Relaxed structures: P21/c MoO2(100) on Cmc21 Si2N2O(010)

3 cells of MoO2(100) on 2 of Si2N2O(010), with [010] along [001]; the film is strained by +5.0% and −0.3% in the plane and −1.6% along its normal. The learned potential PET-MAD placed the film on the substrate, for up to three pairs of terminations. DFT then relaxed up to 6 Å on each side of the interface, with the rest of the substrate held and the rest of the film rigid, and the same atoms of each slab alone.

The interface (36 Mo, 56 N, 100 O and 56 Si atoms), relaxed in r2SCAN+rVV10:
248
Lattice="4.8488 0 0 0 17.7486 0 0 0 46.08" pbc="T T F"
N 3.146 2.575 6.974
O 0.42 4.437 6.959
N 3.148 6.303 6.97
N 3.146 11.449 6.974
O 0.42 13.311 6.959
N 3.148 15.178 6.97
Si 4.65 2.983 7.33
Si 4.651 5.891 7.33
Si 4.65 11.858 7.33
Si 4.651 14.765 7.33
O 2.526 0.001 7.867
O 2.526 8.875 7.867
Si 2.441 1.605 8.138
Si 2.442 7.27 8.136
Si 2.441 10.48 8.138
Si 2.442 16.144 8.136
N 0.771 2.058 8.354
N 0.772 6.817 8.353
N 0.771 10.932 8.354
N 0.772 15.691 8.353
N 3.169 1.896 9.722
N 3.17 6.978 9.722
N 3.169 10.77 9.722
N 3.17 15.852 9.722
Si 4.847 1.571 9.85
Si 4.848 7.303 9.847
Si 4.847 10.445 9.85
Si 4.848 16.177 9.847
O 0.305 0 10.091
O 0.305 8.874 10.091
O 2.665 4.436 10.592
O 2.665 13.311 10.592
Si 2.427 2.857 10.935
Si 2.427 6.016 10.936
Si 2.427 11.732 10.935
Si 2.427 14.89 10.936
N 0.75 2.496 11.092
N 0.751 6.38 11.092
N 0.75 11.37 11.092
N 0.751 15.254 11.092
N 3.174 2.507 12.453
N 3.174 6.367 12.453
N 3.174 11.381 12.453
N 3.174 15.242 12.453
Si 4.848 2.869 12.6
Si 4.848 6.005 12.6
Si 4.848 11.743 12.6
Si 4.848 14.879 12.6
O 0.255 4.437 12.941
O 0.255 13.311 12.941
O 2.679 0 13.344
O 2.679 8.874 13.344
Si 2.423 1.568 13.685
Si 2.423 7.306 13.685
Si 2.423 10.442 13.685
Si 2.423 16.181 13.685
N 0.749 1.93 13.832
N 0.749 6.944 13.832
N 0.749 10.805 13.832
N 0.749 15.818 13.832
N 3.174 1.93 15.197
N 3.174 6.944 15.197
N 3.174 10.805 15.197
N 3.174 15.818 15.197
Si 4.848 1.568 15.345
Si 4.848 7.306 15.345
Si 4.848 10.442 15.345
Si 4.848 16.181 15.345
O 0.255 0 15.685
O 0.255 8.874 15.685
O 2.679 4.437 16.089
O 2.679 13.311 16.089
Si 2.423 2.869 16.43
Si 2.423 6.005 16.43
Si 2.423 11.743 16.43
Si 2.423 14.879 16.43
N 0.749 2.507 16.577
N 0.749 6.367 16.577
N 0.749 11.381 16.577
N 0.749 15.242 16.577
N 3.174 2.507 17.942
N 3.174 6.367 17.942
N 3.174 11.381 17.942
N 3.174 15.242 17.942
Si 4.848 2.869 18.09
Si 4.848 6.005 18.09
Si 4.848 11.743 18.09
Si 4.848 14.879 18.09
O 0.255 4.437 18.43
O 0.255 13.311 18.43
O 2.679 0 18.834
O 2.679 8.874 18.834
Si 2.423 1.568 19.174
Si 2.423 7.306 19.174
Si 2.423 10.442 19.174
Si 2.423 16.181 19.174
N 0.749 1.93 19.322
N 0.749 6.944 19.322
N 0.749 10.805 19.322
N 0.749 15.818 19.322
N 3.215 1.986 20.651
N 3.144 6.912 20.687
N 3.143 10.841 20.689
N 3.215 15.761 20.655
Si 0.025 1.573 20.845
Si 4.811 7.309 20.822
Si 4.81 10.442 20.821
Si 0.025 16.179 20.847
O 0.183 8.877 21.126
O 0.222 0.001 21.151
O 2.589 4.454 21.738
O 2.593 13.298 21.759
Si 2.486 2.836 21.943
Si 2.351 6.045 21.957
Si 2.349 11.703 21.961
Si 2.487 14.916 21.952
N 0.842 2.406 22.11
N 0.697 6.475 22.122
N 0.693 11.283 22.12
N 0.843 15.35 22.125
N 3.332 2.264 23.356
N 3.079 6.575 23.445
N 3.33 15.494 23.37
N 3.074 11.177 23.456
Si 0.07 2.865 23.596
O 4.711 4.438 23.56
Si 4.71 6.02 23.579
Si 4.707 11.733 23.576
O 4.724 13.314 23.576
Si 0.065 14.887 23.61
O 1.942 0.014 24.08
Si 2.374 1.513 24.522
Si 2.363 16.273 24.513
O 1.737 8.869 24.602
Si 2.113 7.228 24.694
Si 2.12 10.504 24.708
N 1.032 2.45 24.933
N 0.644 6.44 25.024
N 0.638 11.284 25.01
N 1.05 15.287 24.954
O 3.167 1.454 25.981
O 3.16 16.35 25.977
O 3.046 7.381 26.061
O 3.014 10.437 26.103
O 3.262 13.411 26.13
O 3.119 4.585 26.15
Mo 4.277 5.847 26.734
Mo 2.089 14.644 26.719
Mo 1.889 2.99 26.822
Mo 4.441 11.792 26.789
Mo 4.368 17.733 26.913
Mo 1.953 8.858 27.006
O 0.659 4.332 27.348
O 0.849 13.158 27.334
O 0.752 1.383 27.41
O 0.68 10.215 27.446
O 0.692 16.236 27.44
O 0.737 7.361 27.497
O 3.236 0.392 28.419
O 3.064 3.336 28.424
O 3.271 6.243 28.409
O 3.279 12.206 28.423
O 3.047 15.127 28.379
O 3.084 9.242 28.496
Mo 1.914 1.79 28.986
Mo 4.416 4.73 28.995
Mo 4.417 10.688 29.013
Mo 1.91 13.603 28.987
Mo 4.444 16.564 29.002
Mo 1.873 7.674 29.056
O 0.528 3.029 29.748
O 0.948 11.898 29.745
O 0.522 14.827 29.737
O 0.927 0.088 29.759
O 0.947 5.947 29.758
O 0.541 8.965 29.789
O 2.962 1.714 30.78
O 3.373 4.675 30.785
O 2.961 7.603 30.797
O 3.37 10.596 30.79
O 2.946 13.548 30.777
O 3.371 16.48 30.765
Mo 4.333 2.939 31.534
Mo 1.996 5.896 31.536
Mo 4.333 8.855 31.534
Mo 1.996 11.812 31.536
Mo 4.333 14.772 31.534
Mo 1.996 17.729 31.536
O 0.615 1.348 32.089
O 0.862 4.308 32.089
O 0.615 7.264 32.089
O 0.862 10.224 32.089
O 0.615 13.181 32.089
O 0.862 16.14 32.089
O 3.048 0.39 33.153
O 3.28 3.35 33.153
O 3.048 6.306 33.153
O 3.28 9.266 33.153
O 3.048 12.223 33.153
O 3.28 15.182 33.153
Mo 4.422 1.772 33.708
Mo 1.909 4.728 33.706
Mo 4.422 7.688 33.708
Mo 1.909 10.644 33.706
Mo 4.422 13.604 33.708
Mo 1.909 16.56 33.706
O 0.523 0.047 34.483
O 0.957 3.004 34.478
O 0.523 5.963 34.483
O 0.957 8.92 34.478
O 0.523 11.88 34.483
O 0.957 14.836 34.478
O 3.36 1.671 35.505
O 2.97 4.63 35.506
O 3.36 7.588 35.505
O 2.97 10.546 35.506
O 3.36 13.504 35.505
O 2.97 16.462 35.506
Mo 2.038 2.922 36.243
Mo 4.293 5.881 36.243
Mo 2.038 8.838 36.243
Mo 4.293 11.797 36.243
Mo 2.038 14.754 36.243
Mo 4.293 17.713 36.243
O 0.849 1.344 36.789
O 0.63 4.3 36.785
O 0.849 7.26 36.789
O 0.63 10.217 36.785
O 0.849 13.176 36.789
O 0.63 16.133 36.785
O 3.265 0.339 37.92
O 3.064 3.297 37.915
O 3.265 6.255 37.92
O 3.064 9.213 37.915
O 3.265 12.171 37.92
O 3.064 15.13 37.915
Mo 1.77 1.756 38.391
Mo 4.564 4.715 38.39
Mo 1.77 7.672 38.391
Mo 4.564 10.631 38.39
Mo 1.77 13.588 38.391
Mo 4.564 16.547 38.39
O 0.824 0.121 39.098
O 0.66 3.083 39.1
O 0.824 6.037 39.098
O 0.66 8.999 39.1
O 0.824 11.954 39.098
O 0.66 14.915 39.1

The strained slab of P21/c MoO2(100) alone (36 Mo and 72 O atoms), relaxed in r2SCAN+rVV10:
108
Lattice="4.8488 0 0 0 17.7486 0 0 0 26.88" pbc="T T F"
O 3.262 1.661 6.979
O 3.068 4.618 6.979
O 3.261 7.577 6.979
O 3.069 10.534 6.98
O 3.26 13.492 6.98
O 3.068 16.451 6.98
Mo 2.125 2.915 7.704
Mo 4.205 5.873 7.704
Mo 2.125 8.831 7.704
Mo 4.205 11.789 7.704
Mo 2.125 14.747 7.704
Mo 4.205 17.706 7.705
O 0.853 7.305 8.15
O 0.627 10.263 8.15
O 0.853 13.221 8.15
O 0.852 1.39 8.15
O 0.628 4.348 8.15
O 0.629 16.18 8.15
O 3.28 0.412 9.299
O 3.05 3.37 9.299
O 3.28 6.329 9.298
O 3.05 9.286 9.298
O 3.28 12.245 9.298
O 3.05 15.203 9.299
Mo 1.875 1.78 9.832
Mo 4.455 4.738 9.832
Mo 1.875 7.696 9.832
Mo 4.455 10.654 9.832
Mo 1.875 13.612 9.832
Mo 4.455 16.57 9.832
O 0.948 0.077 10.563
O 0.532 3.035 10.562
O 0.948 5.993 10.563
O 0.532 8.951 10.562
O 0.948 11.909 10.563
O 0.533 14.867 10.563
O 2.938 1.713 11.605
O 3.39 4.67 11.604
O 2.938 7.629 11.605
O 3.39 10.587 11.604
O 2.938 13.545 11.605
O 3.39 16.503 11.604
Mo 4.333 2.941 12.355
Mo 1.997 5.898 12.357
Mo 4.333 8.857 12.355
Mo 1.997 11.814 12.357
Mo 4.333 14.773 12.355
Mo 1.997 17.73 12.357
O 0.615 1.35 12.91
O 0.862 4.309 12.91
O 0.615 7.266 12.91
O 0.862 10.225 12.91
O 0.615 13.182 12.91
O 0.862 16.142 12.91
O 3.048 0.392 13.974
O 3.281 3.351 13.973
O 3.048 6.308 13.974
O 3.281 9.267 13.973
O 3.048 12.224 13.974
O 3.281 15.184 13.973
Mo 4.423 1.774 14.528
Mo 1.909 4.729 14.527
Mo 4.423 7.69 14.528
Mo 1.909 10.646 14.527
Mo 4.423 13.606 14.528
Mo 1.909 16.562 14.527
O 0.523 0.049 15.303
O 0.957 3.005 15.299
O 0.523 5.965 15.303
O 0.957 8.921 15.299
O 0.523 11.881 15.303
O 0.957 14.838 15.299
O 3.36 1.673 16.326
O 2.97 4.631 16.327
O 3.36 7.589 16.326
O 2.97 10.548 16.327
O 3.36 13.506 16.326
O 2.97 16.464 16.327
Mo 2.039 2.924 17.063
Mo 4.293 5.883 17.063
Mo 2.039 8.84 17.063
Mo 4.293 11.799 17.063
Mo 2.039 14.756 17.063
Mo 4.293 17.715 17.063
O 0.85 1.346 17.609
O 0.63 4.302 17.606
O 0.85 7.262 17.609
O 0.63 10.218 17.606
O 0.85 13.178 17.609
O 0.63 16.134 17.606
O 3.266 0.341 18.741
O 3.064 3.299 18.736
O 3.266 6.257 18.741
O 3.064 9.215 18.736
O 3.266 12.173 18.741
O 3.064 15.131 18.736
Mo 1.771 1.758 19.211
Mo 4.564 4.717 19.211
Mo 1.771 7.674 19.211
Mo 4.564 10.633 19.211
Mo 1.771 13.59 19.211
Mo 4.564 16.549 19.211
O 0.824 0.123 19.919
O 0.66 3.084 19.92
O 0.824 6.039 19.919
O 0.66 9.001 19.92
O 0.824 11.955 19.919
O 0.66 14.917 19.92

The interface (36 Mo, 56 N, 100 O and 56 Si atoms), relaxed in r2SCAN+rVV10:
248
Lattice="4.8488 0 0 0 17.7486 0 0 0 46.08" pbc="T T F"
O 2.941 0.002 6.671
O 2.941 8.876 6.671
N 0.738 1.727 7.214
N 0.739 7.149 7.215
N 0.738 10.601 7.214
N 0.739 16.024 7.215
Si 2.283 1.341 7.344
Si 2.285 7.535 7.341
Si 2.283 10.215 7.344
Si 2.285 16.409 7.341
N 3.2 1.956 8.588
N 3.2 6.92 8.586
N 3.2 10.83 8.588
N 3.2 15.794 8.586
Si 0.031 1.547 8.722
Si 0.031 7.331 8.723
Si 0.031 10.421 8.722
Si 0.031 16.205 8.723
O 0.117 0.002 9.282
O 0.117 8.876 9.282
O 2.716 4.438 9.475
O 2.716 13.313 9.475
Si 2.417 2.892 9.828
Si 2.416 5.984 9.829
Si 2.417 11.767 9.828
Si 2.416 14.858 9.829
N 0.75 2.534 9.956
N 0.75 6.344 9.956
N 0.75 11.408 9.956
N 0.75 15.218 9.956
N 3.174 2.513 11.326
N 3.175 6.363 11.325
N 3.174 11.387 11.326
N 3.175 15.237 11.325
Si 0 2.872 11.47
Si 0 6.002 11.471
Si 0 11.747 11.47
Si 0 14.876 11.471
O 0.246 4.437 11.827
O 0.246 13.312 11.827
O 2.679 0 12.211
O 2.679 8.874 12.211
Si 2.423 1.568 12.552
Si 2.423 7.306 12.552
Si 2.423 10.442 12.552
Si 2.423 16.181 12.552
N 0.749 1.93 12.699
N 0.749 6.944 12.699
N 0.749 10.805 12.699
N 0.749 15.818 12.699
N 3.174 1.93 14.064
N 3.174 6.944 14.064
N 3.174 10.805 14.064
N 3.174 15.818 14.064
Si 4.848 1.568 14.212
Si 4.848 7.306 14.212
Si 4.848 10.442 14.212
Si 4.848 16.181 14.212
O 0.255 0 14.552
O 0.255 8.874 14.552
O 2.679 4.437 14.956
O 2.679 13.311 14.956
Si 2.423 2.869 15.296
Si 2.423 6.005 15.296
Si 2.423 11.743 15.296
Si 2.423 14.879 15.296
N 0.749 2.507 15.444
N 0.749 6.367 15.444
N 0.749 11.381 15.444
N 0.749 15.242 15.444
N 3.174 2.507 16.809
N 3.174 6.367 16.809
N 3.174 11.381 16.809
N 3.174 15.242 16.809
Si 4.848 2.869 16.956
Si 4.848 6.005 16.956
Si 4.848 11.743 16.956
Si 4.848 14.879 16.956
O 0.255 4.437 17.297
O 0.255 13.311 17.297
O 2.679 0 17.7
O 2.679 8.874 17.7
Si 2.423 1.568 18.041
Si 2.423 7.306 18.041
Si 2.423 10.442 18.041
Si 2.423 16.181 18.041
N 0.749 1.93 18.188
N 0.749 6.944 18.188
N 0.749 10.805 18.188
N 0.749 15.818 18.188
N 3.174 1.93 19.553
N 3.174 6.944 19.553
N 3.174 10.805 19.553
N 3.174 15.818 19.553
Si 4.848 1.568 19.701
Si 4.848 7.306 19.701
Si 4.848 10.442 19.701
Si 4.848 16.181 19.701
O 0.261 8.875 20.039
O 0.25 -0.001 20.057
O 2.713 4.468 20.455
O 2.691 13.283 20.541
Si 2.484 2.893 20.776
Si 2.403 6.028 20.79
Si 2.389 11.703 20.829
Si 2.443 14.874 20.812
N 0.814 2.536 20.867
N 0.727 6.372 20.923
N 0.76 15.218 20.923
N 0.702 11.365 20.971
N 3.314 2.537 22.257
N 3.125 6.412 22.308
N 3.204 15.26 22.337
Si 0.119 2.915 22.37
Si 4.788 5.997 22.402
N 3.084 11.283 22.364
Si 0.022 14.854 22.437
Si 4.753 11.713 22.477
O 0.308 4.466 22.726
O 0.197 13.28 22.802
O 2.707 0.06 23.064
Si 2.657 1.627 23.545
O 2.434 8.812 23.501
N 0.995 2.044 23.557
N 0.814 15.793 23.648
Si 2.489 16.27 23.551
N 0.654 6.852 23.689
Si 2.335 7.157 23.677
Si 2.287 10.45 23.695
N 0.597 10.786 23.759
Si 0.27 1.576 24.96
N 3.482 1.883 25.041
N 3.067 6.397 25.086
Si 4.607 7.09 25.081
Si 4.542 10.336 25.124
N 3.233 16.202 25.126
Si 0.045 16.336 25.054
N 3.006 11.031 25.177
O 4.203 8.705 25.266
O 0.766 0.048 25.361
O 0.818 4.719 26.093
O 0.901 2.232 26.333
O 0.781 7.224 26.385
O 0.766 15.71 26.414
O 0.591 10.272 26.512
O 0.958 12.972 26.46
Mo 1.972 5.662 26.913
Mo 2.177 17.02 27.028
Mo 2.069 11.446 27.125
Mo 4.12 2.521 27.166
Mo 4.625 14.162 27.203
Mo 4.497 8.588 27.388
O 3.125 4.08 27.537
O 3.352 0.822 27.61
O 3.307 7.031 27.735
O 3.397 12.706 27.708
O 3.244 15.614 27.738
O 3.16 9.855 27.755
O 0.979 17.709 28.561
O 0.556 3.019 28.709
O 0.965 5.889 28.66
O 0.979 11.823 28.798
O 0.757 14.714 28.763
O 0.743 8.874 28.892
Mo 1.993 4.298 29.247
Mo 4.441 1.299 29.259
Mo 2.108 16.135 29.283
Mo 4.402 7.259 29.368
Mo 2.095 10.291 29.362
Mo 4.45 13.152 29.368
O 2.963 2.578 30.02
O 3.442 5.512 30.022
O 3.48 17.373 30.016
O 3.051 8.541 30.106
O 3.476 11.474 30.069
O 3.047 14.414 30.081
O 0.616 1.286 31.041
O 1.052 4.262 31.06
O 0.631 7.176 31.105
O 1.052 10.185 31.122
O 0.625 13.123 31.123
O 1.047 16.091 31.061
Mo 2.002 2.518 31.84
Mo 4.514 5.475 31.842
Mo 2.002 8.434 31.84
Mo 4.514 11.391 31.842
Mo 2.002 14.351 31.84
Mo 4.514 17.308 31.842
O 3.132 0.927 32.395
O 3.38 3.886 32.395
O 3.132 6.843 32.395
O 3.38 9.803 32.395
O 3.132 12.759 32.395
O 3.38 15.719 32.395
O 0.95 2.929 33.458
O 0.717 5.886 33.459
O 0.95 8.845 33.458
O 0.717 11.802 33.459
O 0.95 14.761 33.458
O 0.717 17.718 33.459
Mo 2.092 1.351 34.014
Mo 4.427 4.307 34.012
Mo 2.092 7.267 34.014
Mo 4.427 10.223 34.012
Mo 2.092 13.183 34.014
Mo 4.427 16.139 34.012
O 3.475 2.583 34.784
O 3.041 5.543 34.788
O 3.475 8.499 34.784
O 3.041 11.459 34.788
O 3.475 14.415 34.784
O 3.041 17.375 34.788
O 1.029 1.25 35.811
O 0.639 4.209 35.812
O 1.029 7.167 35.811
O 0.639 10.125 35.812
O 1.029 13.083 35.811
O 0.639 16.041 35.812
Mo 4.557 2.501 36.548
Mo 1.962 5.46 36.548
Mo 4.557 8.417 36.548
Mo 1.962 11.376 36.548
Mo 4.557 14.333 36.548
Mo 1.962 17.292 36.548
O 3.368 0.923 37.094
O 3.148 3.879 37.091
O 3.368 6.839 37.094
O 3.148 9.795 37.091
O 3.368 12.755 37.094
O 3.148 15.712 37.091
O 0.733 2.876 38.221
O 0.935 5.834 38.226
O 0.733 8.792 38.221
O 0.935 11.75 38.226
O 0.733 14.709 38.221
O 0.935 17.666 38.226
Mo 4.288 1.335 38.697
Mo 2.233 4.294 38.696
Mo 4.288 7.251 38.697
Mo 2.233 10.21 38.696
Mo 4.288 13.167 38.697
Mo 2.233 16.126 38.696
O 3.178 2.662 39.405
O 3.342 5.616 39.404
O 3.178 8.578 39.405
O 3.342 11.533 39.404
O 3.178 14.494 39.405
O 3.342 17.449 39.404
